Relaxed structures from a DFT study of Al(N(CH3)2)3Br adsorbed on Al/Sc-terminated Al3Sc(111)

They can include metastable forms and reference structures, such as a clean host or a free molecule. Learned potentials proposed many of the starting structures, and made any amorphous part.

A slab (Al85BrC6H18N3Sc28), relaxed in rev-vdW-DF2 with the first 56 atoms held:
141
Lattice="15.3199 0 0 -7.66 13.2674 0 0 0 25" pbc="T T F"
Sc 0 0 6
Al 7.66 0 6
Al 2.736 0.948 6
Al 10.396 0.948 6
Sc 5.471 1.895 6
Al 13.131 1.895 6
Al 0.547 2.843 6
Al 8.207 2.843 6
Al 3.283 3.791 6
Sc 10.943 3.791 6
Al -1.641 4.738 6
Al 6.019 4.738 6
Sc 1.094 5.686 6
Al 8.754 5.686 6
Al -3.83 6.634 6
Al 3.83 6.634 6
Al -1.094 7.581 6
Sc 6.566 7.581 6
Al 1.641 8.529 6
Al 9.301 8.529 6
Sc -3.283 9.477 6
Al 4.377 9.477 6
Al -0.547 10.424 6
Al 7.113 10.424 6
Al -5.471 11.372 6
Sc 2.189 11.372 6
Al -2.736 12.32 6
Al 4.924 12.32 6
Al 6.019 0.316 8.364
Al 13.678 0.316 8.364
Al 1.094 1.264 8.364
Sc 8.754 1.264 8.364
Al 3.83 2.211 8.364
Al 11.49 2.211 8.364
Sc -1.094 3.159 8.364
Al 6.566 3.159 8.364
Al 1.641 4.107 8.364
Al 9.301 4.107 8.364
Sc 4.377 5.054 8.364
Al 12.037 5.054 8.364
Al -0.547 6.002 8.364
Al 7.113 6.002 8.364
Al 2.189 6.95 8.364
Sc 9.848 6.95 8.364
Al -2.736 7.897 8.364
Al 4.924 7.897 8.364
Sc 0 8.845 8.364
Al 7.66 8.845 8.364
Al -4.924 9.793 8.364
Al 2.736 9.793 8.364
Al -2.189 10.74 8.364
Sc 5.471 10.74 8.364
Al 0.547 11.688 8.364
Al 8.207 11.688 8.364
Sc -4.377 12.636 8.364
Al 3.283 12.636 8.364
Sc 12.045 0.631 10.727
Sc 2.193 2.529 10.728
Al 10.395 5.393 10.749
Sc -2.197 6.321 10.721
Al -4.386 8.195 10.749
Sc 3.269 8.217 10.703
Sc -1.089 12.011 10.727
Al 4.358 0.611 10.779
Al -0.552 1.605 10.772
Al 7.151 1.579 10.766
Al 9.841 2.507 10.759
Al 4.921 3.511 10.765
Al 12.63 3.463 10.761
Al -0.017 4.4 10.775
Sc 7.688 4.441 10.791
Al 2.77 5.366 10.778
Al 5.469 6.323 10.807
Al 0.528 7.296 10.773
Al 8.209 7.267 10.828
Al -1.599 9.16 10.758
Al 6.018 9.16 10.805
Al 1.066 10.093 10.774
Sc 8.776 10.087 10.797
Al -3.829 11.084 10.754
Al 3.867 11.052 10.777
Al 6.551 11.974 10.769
Al -5.983 12.949 10.764
Al 1.637 12.985 10.776
Sc 10.958 3.78 13.021
Sc -3.266 9.489 13.018
Sc 0.005 0.008 13.057
Sc 5.476 1.899 13.055
Al 5.931 4.746 13.146
Sc 1.075 5.686 13.063
Al 11.417 6.651 13.104
Al 7.034 10.46 13.144
Sc 2.173 11.38 13.061
Al 8.262 2.764 13.187
Al -1.643 4.721 13.238
Al 3.76 6.606 13.164
Al -1.094 7.599 13.241
Al 4.324 9.537 13.165
Al -5.386 11.443 13.184
Al 7.672 0.023 13.267
Al 2.75 0.942 13.265
Al 10.399 0.947 13.261
Al 13.151 1.917 13.267
Al 0.525 2.848 13.258
Al 3.282 3.805 13.273
Sc 6.49 7.601 13.349
Al 1.602 8.539 13.257
Al -0.547 10.407 13.261
Al -2.728 12.333 13.261
Al 4.921 12.311 13.274
Al 8.75 5.662 13.627
Al 9.309 8.558 13.622
N 8.792 5.489 15.721
N 6.372 7.633 15.727
N 9.42 8.704 15.716
H 6.923 4.438 15.777
H 5.557 5.643 15.832
H 10.92 5.786 15.796
H -4.054 7.606 15.803
H 6.391 9.784 15.836
H 8.104 10.399 15.765
H 10.386 4.095 15.926
H -3.889 9.374 15.906
H 8.353 3.435 16.047
H -5.511 10.768 16.047
H 4.391 6.942 16.075
H 4.811 9.037 16.064
C 10.148 5.137 16.222
Al 8.191 7.276 16.239
C -4.512 8.511 16.215
C 7.906 4.421 16.26
C 5.427 6.627 16.291
C 5.886 8.926 16.289
C 9.012 10.032 16.254
H 10.189 5.194 17.324
H -4.493 8.458 17.318
H 8.853 9.985 17.345
H 7.784 4.523 17.352
H 5.538 6.539 17.388
H 6.013 8.963 17.387
Br 8.282 7.263 18.579

A slab (Al85BrC6H18N3Sc28), relaxed in rev-vdW-DF2 with the first 56 atoms held:
141
Lattice="15.3199 0 0 -7.66 13.2674 0 0 0 25" pbc="T T F"
Sc 0 0 6
Al 7.66 0 6
Al 2.736 0.948 6
Al 10.396 0.948 6
Sc 5.471 1.895 6
Al 13.131 1.895 6
Al 0.547 2.843 6
Al 8.207 2.843 6
Al 3.283 3.791 6
Sc 10.943 3.791 6
Al -1.641 4.738 6
Al 6.019 4.738 6
Sc 1.094 5.686 6
Al 8.754 5.686 6
Al -3.83 6.634 6
Al 3.83 6.634 6
Al -1.094 7.581 6
Sc 6.566 7.581 6
Al 1.641 8.529 6
Al 9.301 8.529 6
Sc -3.283 9.477 6
Al 4.377 9.477 6
Al -0.547 10.424 6
Al 7.113 10.424 6
Al -5.471 11.372 6
Sc 2.189 11.372 6
Al -2.736 12.32 6
Al 4.924 12.32 6
Al 6.019 0.316 8.364
Al 13.678 0.316 8.364
Al 1.094 1.264 8.364
Sc 8.754 1.264 8.364
Al 3.83 2.211 8.364
Al 11.49 2.211 8.364
Sc -1.094 3.159 8.364
Al 6.566 3.159 8.364
Al 1.641 4.107 8.364
Al 9.301 4.107 8.364
Sc 4.377 5.054 8.364
Al 12.037 5.054 8.364
Al -0.547 6.002 8.364
Al 7.113 6.002 8.364
Al 2.189 6.95 8.364
Sc 9.848 6.95 8.364
Al -2.736 7.897 8.364
Al 4.924 7.897 8.364
Sc 0 8.845 8.364
Al 7.66 8.845 8.364
Al -4.924 9.793 8.364
Al 2.736 9.793 8.364
Al -2.189 10.74 8.364
Sc 5.471 10.74 8.364
Al 0.547 11.688 8.364
Al 8.207 11.688 8.364
Sc -4.377 12.636 8.364
Al 3.283 12.636 8.364
Sc 12.042 0.631 10.715
Al -0.56 1.619 10.748
Sc 2.184 2.522 10.734
Sc 7.662 4.428 10.715
Sc -2.191 6.329 10.736
Al 8.228 7.283 10.741
Al -4.401 8.21 10.747
Sc 3.294 8.212 10.736
Al 6.029 9.186 10.743
Al -3.851 11.068 10.744
Sc -1.097 12.007 10.716
Al 6.57 11.982 10.745
Al -5.996 12.933 10.75
Al 4.35 0.604 10.777
Al 7.148 1.576 10.777
Al 9.829 2.505 10.777
Al 4.912 3.498 10.773
Al 12.615 3.477 10.774
Al -0.021 4.405 10.783
Al 2.769 5.362 10.784
Al 10.386 5.412 10.773
Al 5.445 6.287 10.753
Al 0.543 7.296 10.78
Al -1.595 9.157 10.753
Al 1.083 10.088 10.774
Al 3.876 11.048 10.778
Al 1.632 12.982 10.773
Sc 8.755 10.111 11.439
Sc 0.006 0.003 13.02
Sc 6.567 7.587 13.018
Sc -3.282 9.481 13.021
Sc 5.471 1.899 13.057
Sc 10.946 3.798 13.054
Sc 1.098 5.689 13.074
Al 8.749 5.675 13.143
Sc 2.193 11.373 13.055
Al -2.712 12.327 13.15
Al 4.914 12.338 13.142
Al 2.712 0.963 13.235
Al 13.15 1.933 13.218
Al 5.986 4.742 13.218
Al -3.806 6.656 13.23
Al 4.381 9.454 13.232
Al -0.528 10.399 13.217
Al 7.672 0.022 13.26
Al 10.381 0.955 13.257
Al 8.214 2.83 13.256
Al 0.51 2.851 13.258
Al 3.294 3.799 13.272
Al -1.642 4.732 13.27
Al 3.849 6.597 13.258
Al -1.065 7.621 13.26
Al 1.637 8.54 13.27
Al 9.345 8.343 13.745
Al 6.929 10.488 13.743
Al -5.324 11.51 13.745
H 6.8 8.14 15.401
H -3.878 9.409 15.41
H -7.3 12.794 15.404
H 7.628 6.572 15.712
H -2.936 10.912 15.721
H 6.247 12.858 15.714
N 8.903 8.286 15.809
N 7.096 10.898 15.809
N -5.058 11.158 15.813
C 7.58 7.633 16.007
C -3.831 10.339 16.015
C 7.191 12.37 16.009
H 9.836 6.412 16.176
H 5.006 11.026 16.173
H -3.903 12.903 16.181
Al 8.753 10.114 16.413
H -4.421 7.803 16.458
H 5.68 9.409 16.453
H -5.641 13.128 16.456
C 9.872 7.441 16.57
C 5.88 10.479 16.567
C -4.814 12.42 16.573
H 7.257 7.685 17.064
H -3.717 10.036 17.072
H 7.396 12.622 17.066
H 9.612 7.425 17.642
H 5.993 10.71 17.639
H -4.674 12.206 17.645
Br 8.75 10.111 18.731

A slab (Al85BrC6H18N3Sc28), relaxed in rev-vdW-DF2 with the first 56 atoms held:
141
Lattice="15.3199 0 0 -7.66 13.2674 0 0 0 25" pbc="T T F"
Sc 0 0 6
Al 7.66 0 6
Al 2.736 0.948 6
Al 10.396 0.948 6
Sc 5.471 1.895 6
Al 13.131 1.895 6
Al 0.547 2.843 6
Al 8.207 2.843 6
Al 3.283 3.791 6
Sc 10.943 3.791 6
Al -1.641 4.738 6
Al 6.019 4.738 6
Sc 1.094 5.686 6
Al 8.754 5.686 6
Al -3.83 6.634 6
Al 3.83 6.634 6
Al -1.094 7.581 6
Sc 6.566 7.581 6
Al 1.641 8.529 6
Al 9.301 8.529 6
Sc -3.283 9.477 6
Al 4.377 9.477 6
Al -0.547 10.424 6
Al 7.113 10.424 6
Al -5.471 11.372 6
Sc 2.189 11.372 6
Al -2.736 12.32 6
Al 4.924 12.32 6
Al 6.019 0.316 8.364
Al 13.678 0.316 8.364
Al 1.094 1.264 8.364
Sc 8.754 1.264 8.364
Al 3.83 2.211 8.364
Al 11.49 2.211 8.364
Sc -1.094 3.159 8.364
Al 6.566 3.159 8.364
Al 1.641 4.107 8.364
Al 9.301 4.107 8.364
Sc 4.377 5.054 8.364
Al 12.037 5.054 8.364
Al -0.547 6.002 8.364
Al 7.113 6.002 8.364
Al 2.189 6.95 8.364
Sc 9.848 6.95 8.364
Al -2.736 7.897 8.364
Al 4.924 7.897 8.364
Sc 0 8.845 8.364
Al 7.66 8.845 8.364
Al -4.924 9.793 8.364
Al 2.736 9.793 8.364
Al -2.189 10.74 8.364
Sc 5.471 10.74 8.364
Al 0.547 11.688 8.364
Al 8.207 11.688 8.364
Sc -4.377 12.636 8.364
Al 3.283 12.636 8.364
Sc 12.037 0.632 10.724
Sc 2.191 2.529 10.722
Sc 7.664 4.427 10.726
Sc -2.19 6.329 10.723
Al 8.234 7.273 10.75
Al -4.396 8.207 10.75
Sc 3.29 8.208 10.718
Sc -1.094 12.002 10.715
Al 4.359 0.605 10.768
Al -0.554 1.606 10.782
Al 7.146 1.573 10.774
Al 9.824 2.505 10.778
Al 4.921 3.502 10.773
Al 12.616 3.481 10.767
Al -0.023 4.41 10.77
Al 2.773 5.365 10.777
Al 10.384 5.411 10.782
Al 5.451 6.282 10.759
Al 0.542 7.293 10.774
Al -1.595 9.151 10.761
Al 6.01 9.187 10.752
Al 1.082 10.087 10.773
Al 3.868 11.047 10.769
Al -3.837 11.088 10.755
Al 6.571 12.023 10.804
Al -6.029 12.965 10.805
Al 1.63 12.979 10.777
Sc 8.744 10.144 10.923
Sc 6.572 7.554 13.021
Sc -3.266 9.457 13.022
Al 2.775 0.922 13.128
Sc 5.482 1.891 13.056
Al 13.126 1.993 13.147
Sc 10.937 3.793 13.061
Sc 1.101 5.7 13.064
Sc 2.191 11.365 13.056
Al 4.916 12.272 13.125
Al 0.505 2.924 13.15
Al 3.849 6.598 13.246
Al 9.345 8.408 13.152
Al 4.389 9.445 13.178
Al -0.532 10.392 13.244
Al -2.717 12.289 13.176
Al 7.672 0.009 13.261
Sc -0.015 0.055 13.322
Al 10.381 0.944 13.264
Al 8.216 2.814 13.257
Al 3.3 3.796 13.268
Al 6.004 4.736 13.262
Al -1.644 4.751 13.27
Al 8.764 5.678 13.262
Al 11.489 6.623 13.262
Al -1.074 7.604 13.263
Al 1.637 8.536 13.256
Al 6.996 10.42 13.657
Al -5.368 11.447 13.656
N -0.062 0.178 15.704
N -5.277 11.335 15.75
H 1.792 1.268 15.776
H 8.322 8.582 15.758
H -5.268 9.184 15.755
N 6.993 10.274 15.75
H 5.468 13.151 15.762
H 3.156 0.067 15.905
H 6.599 8.195 15.944
H -3.677 9.95 15.948
H 5.148 11.364 15.911
H 13.66 1.546 16.02
H 0.342 2.242 16.025
H 4.997 9.612 16.072
H -3.302 12.053 16.075
C 13.903 0.492 16.241
C 0.803 1.264 16.248
C 7.39 8.92 16.221
C -4.748 10.027 16.221
C 5.633 10.477 16.327
Al 8.204 11.707 16.27
C -4.338 12.339 16.327
H 13.854 0.351 17.338
H 0.922 1.182 17.345
H 7.5 8.898 17.32
H -4.824 9.94 17.32
H 5.69 10.566 17.425
H -4.44 12.378 17.424
Br 8.218 11.665 18.608

A slab (Al85BrC6H18N3Sc28), relaxed in rev-vdW-DF2 with the first 56 atoms held:
141
Lattice="15.3199 0 0 -7.66 13.2674 0 0 0 25" pbc="T T F"
Sc 0 0 6
Al 7.66 0 6
Al 2.736 0.948 6
Al 10.396 0.948 6
Sc 5.471 1.895 6
Al 13.131 1.895 6
Al 0.547 2.843 6
Al 8.207 2.843 6
Al 3.283 3.791 6
Sc 10.943 3.791 6
Al -1.641 4.738 6
Al 6.019 4.738 6
Sc 1.094 5.686 6
Al 8.754 5.686 6
Al -3.83 6.634 6
Al 3.83 6.634 6
Al -1.094 7.581 6
Sc 6.566 7.581 6
Al 1.641 8.529 6
Al 9.301 8.529 6
Sc -3.283 9.477 6
Al 4.377 9.477 6
Al -0.547 10.424 6
Al 7.113 10.424 6
Al -5.471 11.372 6
Sc 2.189 11.372 6
Al -2.736 12.32 6
Al 4.924 12.32 6
Al 6.019 0.316 8.364
Al 13.678 0.316 8.364
Al 1.094 1.264 8.364
Sc 8.754 1.264 8.364
Al 3.83 2.211 8.364
Al 11.49 2.211 8.364
Sc -1.094 3.159 8.364
Al 6.566 3.159 8.364
Al 1.641 4.107 8.364
Al 9.301 4.107 8.364
Sc 4.377 5.054 8.364
Al 12.037 5.054 8.364
Al -0.547 6.002 8.364
Al 7.113 6.002 8.364
Al 2.189 6.95 8.364
Sc 9.848 6.95 8.364
Al -2.736 7.897 8.364
Al 4.924 7.897 8.364
Sc 0 8.845 8.364
Al 7.66 8.845 8.364
Al -4.924 9.793 8.364
Al 2.736 9.793 8.364
Al -2.189 10.74 8.364
Sc 5.471 10.74 8.364
Al 0.547 11.688 8.364
Al 8.207 11.688 8.364
Sc -4.377 12.636 8.364
Al 3.283 12.636 8.364
Sc 12.038 0.633 10.723
Al 4.913 3.492 10.746
Sc 7.66 4.427 10.727
Al 2.757 5.36 10.749
Sc -2.181 6.321 10.715
Sc 3.278 8.209 10.721
Sc 8.758 10.11 10.723
Sc -1.089 12.014 10.718
Al 4.362 0.61 10.756
Al -0.548 1.562 10.8
Al 7.162 1.582 10.759
Al 9.83 2.511 10.777
Al 12.625 3.473 10.769
Al -0.021 4.402 10.756
Al 10.392 5.399 10.771
Al 5.445 6.289 10.787
Al 0.539 7.308 10.756
Al 8.245 7.258 10.779
Al -4.392 8.189 10.779
Al -1.608 9.163 10.772
Al 6.003 9.183 10.766
Al 1.077 10.091 10.777
Al 3.86 11.043 10.771
Al -3.835 11.091 10.766
Al 6.549 11.985 10.784
Al -6.032 12.948 10.8
Al 1.634 12.985 10.774
Sc 2.167 2.503 10.937
Sc 5.499 1.918 13.021
Sc 1.111 5.712 13.02
Al 13.138 1.948 13.131
Sc 10.948 3.805 13.056
Sc 6.574 7.58 13.063
Sc -3.27 9.484 13.056
Al 7.04 10.377 13.146
Al -5.421 11.39 13.128
Sc 2.18 11.373 13.064
Al 7.687 0.039 13.249
Al 3.38 3.902 13.151
Al -1.617 4.771 13.174
Al -1.067 7.618 13.243
Al 4.883 12.242 13.152
Al -2.704 12.349 13.176
Al 10.392 0.964 13.269
Al 8.224 2.834 13.261
Al 6.035 4.757 13.265
Al 8.781 5.716 13.263
Al -3.832 6.645 13.26
Al 3.846 6.646 13.265
Al 1.62 8.54 13.261
Al 9.318 8.523 13.267
Al 4.374 9.473 13.271
Al -0.544 10.42 13.257
Sc 7.627 13.228 13.32
Al 2.806 0.845 13.653
Al 0.435 2.897 13.654
N 2.934 0.92 15.746
N 0.492 3.033 15.748
N 7.544 13.131 15.705
H 13.332 0.923 15.771
H 3.734 2.918 15.754
H 2.351 4.117 15.752
H -6.455 11.434 15.772
H 4.933 1.619 15.934
H 13.695 2.701 15.909
H 0.891 5.112 15.939
H -4.744 12.044 15.903
H 7.159 11.063 16.02
H 5.555 12.449 16.025
H -1.118 4.384 16.075
H -3.154 12.793 16.074
C 13.83 0.071 16.246
C 3.911 1.941 16.215
C 1.361 4.147 16.216
C 7.948 11.801 16.245
Al 1.089 1.255 16.269
C -0.846 3.345 16.327
C -4.223 12.909 16.325
H 13.84 0.217 17.343
H 3.88 2.045 17.313
H 1.471 4.13 17.315
H 8.087 11.831 17.342
H -0.826 3.238 17.425
H -4.334 12.911 17.422
Br 1.123 1.292 18.607
